Relaxed structures from a DFT study of Cl2 adsorbed on Si0.5Ge0.5(100)-(2×1), with one H on each dimer atom

They can include metastable forms and reference structures, such as a clean host or a free molecule. Learned potentials proposed many of the starting structures, and made any amorphous part.

A slab (Cl2Ge28H24Si28), relaxed in r2SCAN+rVV10 with the first 32 atoms held:
82
Lattice="11.0667 0 0 0 11.0667 0 0 0 28" pbc="T T F"
H 3.598 0.842 5.015
H 9.121 0.841 5.006
H 4.704 1.916 5.021
H 10.257 1.954 5.036
H 0.807 3.582 5.037
H 6.372 3.599 5.017
H 1.93 4.685 5.029
H 7.483 4.721 5.046
H 9.133 6.326 5.044
H 3.584 6.371 5
H 4.724 7.489 5.036
H 10.237 7.505 5.044
H 0.831 9.102 5.049
H 6.342 9.119 5.042
H 1.928 10.234 5.017
H 7.467 10.225 5.018
Ge 2.767 0 5.959
Ge 8.3 0 5.959
Si 0 2.767 5.959
Ge 5.533 2.767 5.959
Ge 2.767 5.533 5.959
Si 8.3 5.533 5.959
Si 0 8.3 5.959
Si 5.533 8.3 5.959
Si 1.383 1.383 7.343
Ge 6.917 1.383 7.343
Si 4.15 4.15 7.343
Ge 9.683 4.15 7.343
Si 1.383 6.917 7.343
Si 6.917 6.917 7.343
Ge 4.15 9.683 7.343
Ge 9.683 9.683 7.343
Si 2.726 2.809 8.674
Si 0.054 5.512 8.703
Ge 5.531 5.533 8.72
Ge 2.754 8.274 8.741
Si 8.259 8.302 8.686
Si 5.551 11.05 8.718
Ge 11.065 0.045 8.757
Ge 8.328 2.739 8.791
Ge 4.117 1.393 9.993
Ge 9.669 6.901 9.98
Si 1.395 9.698 10.05
Si 1.376 4.13 10.137
Si 6.925 4.167 10.067
Si 9.719 1.399 10.227
Ge 4.161 6.911 10.223
Ge 6.906 9.662 10.167
Si 8.288 5.542 11.348
Si 2.771 11.049 11.346
Ge 5.532 2.779 11.39
Ge 11.055 8.323 11.359
Si 0.047 2.764 11.573
Ge 2.73 5.493 11.633
Si 5.539 8.295 11.634
Ge 8.345 11.055 11.626
Si 1.463 1.279 12.809
Ge 9.647 4.239 12.835
Si 6.999 6.834 12.831
Si 4.082 9.762 12.822
Ge 6.84 1.428 12.934
Ge 1.282 6.993 12.936
Si 9.783 9.607 12.906
Ge 4.216 4.087 13.021
Si 5.014 0.425 14.099
Ge 7.811 3.305 14.148
Si 6.12 5.069 14.126
Si 10.517 6.05 14.132
Ge 8.798 7.783 14.113
Ge 2.267 8.884 14.121
Si 0.511 10.593 14.064
Ge 3.265 2.124 14.159
H 5.362 0.005 15.488
H 5.868 5.492 15.53
H 10.822 5.638 15.529
H 8.364 8.153 15.539
H 0.166 11.013 15.454
H 2.828 2.381 15.605
H 8.225 2.967 15.589
Cl 2.931 5.343 15.616
H 2.679 8.572 15.564
Cl 2.083 6.215 17.264

A slab (Cl2Ge28H24Si28), relaxed in r2SCAN+rVV10 with the first 32 atoms held:
82
Lattice="11.0667 0 0 0 11.0667 0 0 0 28" pbc="T T F"
H 3.598 0.842 5.015
H 9.121 0.841 5.006
H 4.704 1.916 5.021
H 10.257 1.954 5.036
H 0.807 3.582 5.037
H 6.372 3.599 5.017
H 1.93 4.685 5.029
H 7.483 4.721 5.046
H 9.133 6.326 5.044
H 3.584 6.371 5
H 4.724 7.489 5.036
H 10.237 7.505 5.044
H 0.831 9.102 5.049
H 6.342 9.119 5.042
H 1.928 10.234 5.017
H 7.467 10.225 5.018
Ge 2.767 0 5.959
Ge 8.3 0 5.959
Si 0 2.767 5.959
Ge 5.533 2.767 5.959
Ge 2.767 5.533 5.959
Si 8.3 5.533 5.959
Si 0 8.3 5.959
Si 5.533 8.3 5.959
Si 1.383 1.383 7.343
Ge 6.917 1.383 7.343
Si 4.15 4.15 7.343
Ge 9.683 4.15 7.343
Si 1.383 6.917 7.343
Si 6.917 6.917 7.343
Ge 4.15 9.683 7.343
Ge 9.683 9.683 7.343
Si 2.726 2.806 8.676
Si 0.05 5.512 8.702
Ge 5.534 5.532 8.722
Ge 2.754 8.278 8.739
Si 8.257 8.305 8.689
Si 5.549 11.048 8.715
Ge 11.062 0.046 8.76
Ge 8.332 2.74 8.787
Ge 4.12 1.385 9.989
Ge 9.665 6.901 9.983
Si 1.367 4.126 10.135
Si 6.931 4.158 10.062
Si 1.398 9.704 10.051
Si 9.711 1.397 10.231
Ge 4.162 6.92 10.218
Ge 6.906 9.67 10.171
Ge 5.542 2.767 11.376
Si 8.281 5.543 11.352
Ge 11.057 8.325 11.356
Si 2.766 11.058 11.355
Si 0.035 2.76 11.577
Ge 2.733 5.489 11.611
Si 5.53 8.313 11.638
Ge 8.334 11.063 11.644
Si 1.454 1.284 12.822
Ge 9.627 4.231 12.844
Si 6.971 6.831 12.832
Si 4.078 9.781 12.839
Ge 4.224 4.073 12.946
Ge 1.296 6.99 12.92
Si 9.789 9.616 12.903
Ge 6.828 1.434 12.962
Si 4.981 0.456 14.127
Ge 3.25 2.179 14.145
Si 6.061 5.074 14.115
Si 10.546 6.031 14.123
Ge 8.817 7.759 14.058
Ge 2.266 8.878 14.127
Si 0.509 10.591 14.08
Ge 7.78 3.331 14.171
H 5.292 0.038 15.52
H 5.718 5.5 15.504
H 10.861 5.655 15.532
H 8.388 8.108 15.529
H 0.16 11.006 15.47
H 2.818 2.528 15.577
H 8.211 3.023 15.61
H 2.667 8.53 15.568
Cl 8.037 9.932 16.322
Cl 7.639 0.602 17.364

A slab (Cl2Ge28H24Si28), relaxed in r2SCAN+rVV10 with the first 32 atoms held:
82
Lattice="11.0667 0 0 0 11.0667 0 0 0 28" pbc="T T F"
H 3.598 0.842 5.015
H 9.121 0.841 5.006
H 4.704 1.916 5.021
H 10.257 1.954 5.036
H 0.807 3.582 5.037
H 6.372 3.599 5.017
H 1.93 4.685 5.029
H 7.483 4.721 5.046
H 9.133 6.326 5.044
H 3.584 6.371 5
H 4.724 7.489 5.036
H 10.237 7.505 5.044
H 0.831 9.102 5.049
H 6.342 9.119 5.042
H 1.928 10.234 5.017
H 7.467 10.225 5.018
Ge 2.767 0 5.959
Ge 8.3 0 5.959
Si 0 2.767 5.959
Ge 5.533 2.767 5.959
Ge 2.767 5.533 5.959
Si 8.3 5.533 5.959
Si 0 8.3 5.959
Si 5.533 8.3 5.959
Si 1.383 1.383 7.343
Ge 6.917 1.383 7.343
Si 4.15 4.15 7.343
Ge 9.683 4.15 7.343
Si 1.383 6.917 7.343
Si 6.917 6.917 7.343
Ge 4.15 9.683 7.343
Ge 9.683 9.683 7.343
Si 2.729 2.807 8.678
Si 0.049 5.514 8.7
Ge 5.532 5.53 8.725
Ge 2.752 8.28 8.739
Si 8.258 8.307 8.688
Si 5.552 11.048 8.713
Ge 11.059 0.046 8.76
Ge 8.332 2.738 8.785
Ge 4.128 1.383 9.993
Ge 9.666 6.905 9.981
Si 1.363 4.127 10.131
Si 6.937 4.157 10.066
Si 1.391 9.702 10.052
Si 9.706 1.395 10.232
Ge 4.163 6.925 10.218
Ge 6.909 9.676 10.171
Si 8.278 5.551 11.347
Si 2.761 11.059 11.346
Ge 5.54 2.774 11.39
Ge 11.047 8.331 11.363
Si 0.026 2.764 11.573
Ge 2.723 5.497 11.602
Si 5.537 8.318 11.633
Ge 8.34 11.059 11.656
Si 1.445 1.286 12.807
Ge 9.628 4.246 12.837
Si 6.99 6.853 12.827
Si 4.073 9.78 12.824
Ge 4.213 4.087 12.946
Ge 1.284 6.987 12.919
Si 9.783 9.604 12.929
Ge 6.837 1.429 13.008
Si 4.941 0.464 14.125
Ge 3.225 2.197 14.134
Si 6.041 5.113 14.098
Si 10.524 6.047 14.126
Ge 8.797 7.772 14.121
Ge 2.269 8.875 14.114
Si 0.52 10.591 14.072
Ge 7.768 3.385 14.173
H 5.207 0.039 15.526
H 5.702 5.53 15.489
H 10.865 5.64 15.519
H 8.357 8.105 15.55
H 0.219 11.014 15.467
Cl 8.161 0.218 15.595
H 2.792 2.538 15.567
H 8.186 3.142 15.628
H 2.677 8.533 15.556
Cl 8.996 10.419 17.254

A slab (Cl2Ge28H24Si28), relaxed in r2SCAN+rVV10 with the first 32 atoms held:
82
Lattice="11.0667 0 0 0 11.0667 0 0 0 28" pbc="T T F"
H 3.598 0.842 5.015
H 9.121 0.841 5.006
H 4.704 1.916 5.021
H 10.257 1.954 5.036
H 0.807 3.582 5.037
H 6.372 3.599 5.017
H 1.93 4.685 5.029
H 7.483 4.721 5.046
H 9.133 6.326 5.044
H 3.584 6.371 5
H 4.724 7.489 5.036
H 10.237 7.505 5.044
H 0.831 9.102 5.049
H 6.342 9.119 5.042
H 1.928 10.234 5.017
H 7.467 10.225 5.018
Ge 2.767 0 5.959
Ge 8.3 0 5.959
Si 0 2.767 5.959
Ge 5.533 2.767 5.959
Ge 2.767 5.533 5.959
Si 8.3 5.533 5.959
Si 0 8.3 5.959
Si 5.533 8.3 5.959
Si 1.383 1.383 7.343
Ge 6.917 1.383 7.343
Si 4.15 4.15 7.343
Ge 9.683 4.15 7.343
Si 1.383 6.917 7.343
Si 6.917 6.917 7.343
Ge 4.15 9.683 7.343
Ge 9.683 9.683 7.343
Si 5.54 0.004 8.712
Si 2.745 2.8 8.669
Si 0.028 5.521 8.703
Ge 5.528 5.539 8.726
Ge 2.757 8.275 8.746
Si 8.266 8.282 8.683
Ge 0 0.043 8.758
Ge 8.335 2.738 8.792
Ge 4.146 1.42 10.033
Ge 9.632 6.874 10.037
Si 1.371 4.128 10.079
Si 6.933 4.167 10.062
Si 1.397 9.703 10.056
Ge 6.903 9.663 10.105
Si 9.72 1.392 10.23
Ge 4.16 6.917 10.24
Si 2.773 0.001 11.354
Ge 5.58 2.827 11.446
Si 8.229 5.503 11.438
Ge 11.048 8.32 11.359
Si 0.08 2.771 11.534
Ge 2.697 5.459 11.588
Si 5.562 8.347 11.606
Ge 8.333 11.006 11.584
Si 1.465 1.292 12.819
Ge 9.702 4.219 12.836
Si 4.082 9.783 12.824
Ge 6.841 1.356 12.914
Si 6.973 6.9 12.877
Ge 1.278 6.978 12.911
Si 9.777 9.599 12.906
Ge 4.18 4.084 12.991
H 4.133 6.964 13.834
Si 4.992 0.443 14.13
Si 5.192 5.949 14.103
Ge 2.256 8.878 14.1
Si 0.505 10.594 14.057
Ge 3.253 2.163 14.178
Ge 8.481 2.608 14.182
Si 10.532 6.046 14.152
Ge 8.81 7.785 14.153
H 9.471 1.642 14.86
H 5.354 0.017 15.512
H 10.886 5.644 15.543
H 2.659 8.536 15.542
H 0.169 10.997 15.454
H 2.819 2.494 15.611
H 8.401 8.166 15.58
Cl 7.538 3.659 15.839
Cl 5.271 5.999 16.164
